Relaxed structures: Fm-3m CdF2(111) on Fd-3m Si(111)

7 cells of CdF2(111) on 7 of Si(111), with [1-32] along [2-31]; the film is strained by +1.0% and +1.0% in the plane and −1.1% along its normal. The learned potential PET-MAD placed the film on the substrate, for up to three pairs of terminations. DFT then relaxed up to 6 Å on each side of the interface, with the rest of the substrate held and the rest of the film rigid, and the same atoms of each slab alone.

The interface (42 Cd, 84 F, 7 H and 112 Si atoms), relaxed in r2SCAN+rVV10:
245
Lattice="-1.9202 9.9774 0 -7.6806 -6.6516 0 0 0 57.6" pbc="T T F"
H -5.749 -3.32 7.163
H -7.669 0.006 7.163
H -3.829 0.006 7.163
H -9.589 3.332 7.163
H -5.749 3.332 7.163
H -1.909 3.332 7.163
H -3.829 6.657 7.163
Si -5.752 -3.322 8.657
Si -7.672 0.004 8.657
Si -3.832 0.004 8.657
Si -9.592 3.33 8.657
Si -5.752 3.33 8.657
Si -1.911 3.33 8.657
Si -3.832 6.655 8.657
Si -7.673 -2.215 9.413
Si -3.833 -2.215 9.413
Si -5.753 1.111 9.413
Si -1.913 1.111 9.413
Si -7.673 4.437 9.413
Si -3.833 4.437 9.413
Si -1.912 7.763 9.413
Si -7.671 -2.214 11.762
Si -3.831 -2.214 11.762
Si -5.751 1.112 11.762
Si -1.911 1.112 11.762
Si -7.671 4.438 11.762
Si -3.831 4.438 11.762
Si -1.911 7.764 11.762
Si -7.671 -4.431 12.542
Si -5.751 -1.106 12.542
Si -1.911 -1.106 12.542
Si -7.671 2.22 12.542
Si -3.831 2.22 12.542
Si -5.751 5.546 12.542
Si -1.91 5.546 12.542
Si -7.681 -4.434 14.888
Si -5.76 -1.109 14.888
Si -1.92 -1.109 14.888
Si -7.681 2.217 14.888
Si -3.84 2.217 14.888
Si -5.76 5.543 14.888
Si -1.92 5.543 14.888
Si -5.76 -3.326 15.672
Si -7.681 0 15.672
Si -3.84 0 15.672
Si 0 0 15.672
Si -5.76 3.326 15.672
Si -1.92 3.326 15.672
Si -3.84 6.652 15.672
Si -5.76 -3.326 18.024
Si -7.681 0 18.024
Si -3.84 0 18.024
Si 0 0 18.024
Si -5.76 3.326 18.024
Si -1.92 3.326 18.024
Si -3.84 6.652 18.024
Si -7.681 -2.217 18.808
Si -3.84 -2.217 18.808
Si -5.76 1.109 18.808
Si -1.92 1.109 18.808
Si -7.681 4.434 18.808
Si -3.84 4.434 18.808
Si -1.92 7.76 18.808
Si -7.681 -2.217 21.16
Si -3.84 -2.217 21.16
Si -5.76 1.109 21.16
Si -1.92 1.109 21.16
Si -7.681 4.434 21.16
Si -3.84 4.434 21.16
Si -1.92 7.76 21.16
Si -7.681 -4.434 21.944
Si -5.76 -1.109 21.944
Si -1.92 -1.109 21.944
Si -7.681 2.217 21.944
Si -3.84 2.217 21.944
Si -5.76 5.543 21.944
Si -1.92 5.543 21.944
Si -7.681 -4.434 24.295
Si -5.76 -1.109 24.295
Si -1.92 -1.109 24.295
Si -7.681 2.217 24.295
Si -3.84 2.217 24.295
Si -5.76 5.543 24.295
Si -1.92 5.543 24.295
Si -5.76 -3.326 25.079
Si -7.681 0 25.079
Si -3.84 0 25.079
Si 0 0 25.079
Si -5.76 3.326 25.079
Si -1.92 3.326 25.079
Si -3.84 6.652 25.079
Si -5.766 -3.328 27.422
Si -7.673 0.015 27.442
Si -3.858 0.022 27.447
Si -5.75 3.314 27.44
Si -1.93 3.302 27.435
Si -3.832 6.671 27.409
Si -1.929 9.955 27.432
Si -7.696 -2.219 28.173
Si -3.844 -2.207 28.169
Si -7.681 4.423 28.168
Si -3.833 4.465 28.183
Si -1.919 7.743 28.243
Si -5.766 1.118 28.32
Si -1.917 1.08 28.263
Si -7.756 -2.21 30.513
Si -3.803 -2.183 30.506
Si -7.691 4.343 30.504
Si -3.777 4.512 30.529
Si -1.93 0.969 30.648
Si -1.938 7.718 30.591
Si -5.842 1.178 30.744
Si -7.666 -4.46 31.18
Si -5.787 -1.145 31.197
Si -3.793 2.288 31.244
Si -5.796 5.553 31.157
Si -7.829 2.239 31.538
Si -1.883 5.552 31.531
Si -1.909 -1.259 31.55
F -3.53 2.718 32.847
F -5.85 5.652 32.838
F -7.546 -4.465 32.871
F -5.865 -1.357 32.872
F -3.154 0.322 33.76
F -5.987 2.323 33.899
Cd -2.086 -1.777 34.142
Cd -8.294 2.636 34.089
Cd -1.447 5.703 34.121
Cd -5.976 -3.266 34.489
Cd -5.14 0.408 34.545
Cd -1.823 1.938 34.502
Cd -5.012 4.133 34.535
F -3.774 5.859 34.816
F -8.149 -2.987 34.907
F -7.198 4.673 34.911
F -1.942 7.702 34.892
F -4.439 -1.797 35.016
F -7.208 -0.058 34.985
F -0.623 0.211 34.978
F -3.824 2.387 35.331
F -8.138 2.692 36.441
F -2.253 -1.841 36.451
F -1.402 5.569 36.516
F -5.951 -3.356 36.706
F -5.25 0.426 36.745
F -4.906 4.307 36.746
F -1.7 1.896 36.756
Cd -0.857 -0.225 37.337
Cd -7.566 0.676 37.306
Cd -3.446 6.047 37.348
Cd -8.129 -2.993 37.44
Cd -4.457 -1.621 37.422
Cd -7.034 4.506 37.432
Cd -3.952 2.19 37.531
F -7.226 -5.186 38.133
F -6.749 -1.288 38.114
F -3.068 0.083 38.149
F -5.59 6.366 38.124
F -2.021 7.73 38.102
F -6.176 2.455 38.17
F -2.634 3.96 38.171
F -8.073 -3.05 39.704
F -4.507 -1.624 39.704
F -0.941 -0.199 39.704
F -7.525 0.751 39.704
F -3.959 2.177 39.704
F -6.976 4.552 39.704
F -3.41 5.978 39.704
Cd -7.251 -5.109 40.466
Cd -6.702 -1.308 40.466
Cd -3.136 0.118 40.466
Cd -6.154 2.493 40.466
Cd -2.588 3.918 40.466
Cd -5.605 6.294 40.466
Cd -2.039 7.719 40.466
F -5.879 -3.367 41.227
F -2.313 -1.941 41.227
F -5.33 0.434 41.227
F -1.764 1.86 41.227
F -8.348 2.81 41.227
F -4.782 4.235 41.227
F -1.216 5.66 41.227
F -7.25 -5.108 42.776
F -6.702 -1.307 42.776
F -3.136 0.118 42.776
F -6.153 2.494 42.776
F -2.587 3.919 42.776
F -5.604 6.294 42.776
F -2.038 7.72 42.776
Cd -5.879 -3.367 43.538
Cd -2.313 -1.941 43.538
Cd -5.331 0.434 43.538
Cd -1.765 1.86 43.538
Cd -8.348 2.81 43.538
Cd -4.782 4.235 43.538
Cd -1.216 5.66 43.538
F -8.073 -3.05 44.299
F -4.507 -1.625 44.299
F -0.941 -0.199 44.299
F -7.525 0.751 44.299
F -3.959 2.176 44.299
F -6.976 4.552 44.299
F -3.41 5.977 44.299
F -5.88 -3.367 45.834
F -2.314 -1.941 45.834
F -5.331 0.434 45.834
F -1.765 1.86 45.834
F -8.349 2.81 45.834
F -4.783 4.235 45.834
F -1.217 5.66 45.834
Cd -8.074 -3.049 46.601
Cd -4.508 -1.624 46.601
Cd -0.942 -0.199 46.601
Cd -7.526 0.752 46.601
Cd -3.96 2.177 46.601
Cd -6.977 4.553 46.601
Cd -3.411 5.978 46.601
F -7.252 -5.107 47.346
F -6.703 -1.306 47.346
F -3.137 0.119 47.346
F -6.154 2.495 47.346
F -2.588 3.92 47.346
F -5.606 6.296 47.346
F -2.04 7.721 47.346
F -8.073 -3.048 48.89
F -4.507 -1.622 48.89
F -0.941 -0.197 48.89
F -7.524 0.753 48.89
F -3.958 2.178 48.89
F -6.976 4.554 48.89
F -3.409 5.979 48.89
Cd -7.25 -5.106 49.666
Cd -6.701 -1.305 49.666
Cd -3.135 0.12 49.666
Cd -6.153 2.496 49.666
Cd -2.587 3.921 49.666
Cd -5.604 6.297 49.666
Cd -2.038 7.722 49.666
F -5.879 -3.365 50.423
F -2.313 -1.94 50.423
F -5.331 0.436 50.423
F -1.765 1.861 50.423
F -8.348 2.811 50.423
F -4.782 4.237 50.423
F -1.216 5.662 50.423

The strained slab of Fm-3m CdF2(111) alone (42 Cd and 84 F atoms), relaxed in r2SCAN+rVV10:
126
Lattice="-1.9202 9.9774 0 -7.6806 -6.6516 0 0 0 30.24" pbc="T T F"
F -7.251 -5.106 6.715
F -6.703 -1.305 6.713
F -3.137 0.122 6.712
F -6.156 2.496 6.713
F -2.59 3.922 6.714
F -5.607 6.298 6.714
F -2.041 7.723 6.715
Cd -5.881 -3.363 7.471
Cd -2.315 -1.938 7.469
Cd -5.332 0.437 7.469
Cd -1.766 1.863 7.469
Cd -8.349 2.813 7.472
Cd -4.784 4.238 7.469
Cd -1.217 5.664 7.47
F -8.075 -3.046 8.224
F -4.509 -1.621 8.223
F -0.944 -0.196 8.223
F -7.526 0.753 8.223
F -3.961 2.179 8.223
F -6.978 4.556 8.223
F -3.413 5.98 8.223
F -5.882 -3.365 9.773
F -2.315 -1.94 9.772
F -5.333 0.436 9.771
F -1.766 1.861 9.772
F -8.35 2.812 9.773
F -4.784 4.238 9.771
F -1.218 5.663 9.773
Cd -8.076 -3.047 10.527
Cd -4.51 -1.623 10.527
Cd -0.944 -0.197 10.526
Cd -7.528 0.753 10.527
Cd -3.961 2.179 10.526
Cd -6.979 4.554 10.527
Cd -3.413 5.979 10.527
F -7.254 -5.106 11.281
F -6.705 -1.305 11.281
F -3.138 0.12 11.281
F -6.155 2.494 11.281
F -2.59 3.92 11.281
F -5.607 6.296 11.281
F -2.042 7.721 11.281
F -8.077 -3.048 12.822
F -4.511 -1.623 12.822
F -0.945 -0.198 12.822
F -7.529 0.752 12.822
F -3.962 2.178 12.822
F -6.98 4.553 12.822
F -3.414 5.979 12.822
Cd -7.255 -5.108 13.584
Cd -6.706 -1.307 13.584
Cd -3.14 0.119 13.584
Cd -6.157 2.494 13.584
Cd -2.591 3.919 13.584
Cd -5.609 6.295 13.584
Cd -2.043 7.72 13.584
F -5.883 -3.366 14.345
F -2.317 -1.94 14.345
F -5.334 0.435 14.345
F -1.768 1.861 14.345
F -8.351 2.811 14.345
F -4.785 4.236 14.345
F -1.219 5.661 14.345
F -7.254 -5.107 15.895
F -6.706 -1.306 15.895
F -3.14 0.119 15.895
F -6.157 2.495 15.895
F -2.591 3.92 15.895
F -5.608 6.295 15.895
F -2.042 7.721 15.895
Cd -5.883 -3.366 16.656
Cd -2.317 -1.94 16.656
Cd -5.334 0.435 16.656
Cd -1.768 1.861 16.656
Cd -8.352 2.811 16.656
Cd -4.786 4.236 16.656
Cd -1.22 5.662 16.656
F -8.077 -3.049 17.418
F -4.511 -1.624 17.418
F -0.945 -0.198 17.418
F -7.528 0.752 17.418
F -3.962 2.177 17.418
F -6.98 4.553 17.418
F -3.414 5.978 17.418
F -5.884 -3.366 18.952
F -2.318 -1.94 18.952
F -5.335 0.435 18.952
F -1.769 1.861 18.952
F -8.352 2.811 18.952
F -4.786 4.236 18.952
F -1.22 5.662 18.952
Cd -8.078 -3.048 19.719
Cd -4.512 -1.623 19.719
Cd -0.946 -0.198 19.719
Cd -7.529 0.753 19.719
Cd -3.963 2.178 19.719
Cd -6.981 4.554 19.719
Cd -3.415 5.979 19.719
F -7.255 -5.106 20.464
F -6.707 -1.305 20.464
F -3.141 0.12 20.464
F -6.158 2.496 20.464
F -2.592 3.921 20.464
F -5.61 6.297 20.464
F -2.044 7.722 20.464
F -8.076 -3.047 22.008
F -4.511 -1.621 22.008
F -0.945 -0.196 22.008
F -7.528 0.754 22.008
F -3.962 2.179 22.008
F -6.979 4.555 22.008
F -3.413 5.98 22.008
Cd -7.254 -5.105 22.784
Cd -6.705 -1.304 22.784
Cd -3.139 0.121 22.784
Cd -6.156 2.497 22.784
Cd -2.59 3.922 22.784
Cd -5.608 6.298 22.784
Cd -2.042 7.723 22.784
F -5.883 -3.364 23.541
F -2.317 -1.939 23.541
F -5.335 0.437 23.541
F -1.769 1.862 23.541
F -8.352 2.812 23.541
F -4.786 4.237 23.541
F -1.22 5.663 23.541
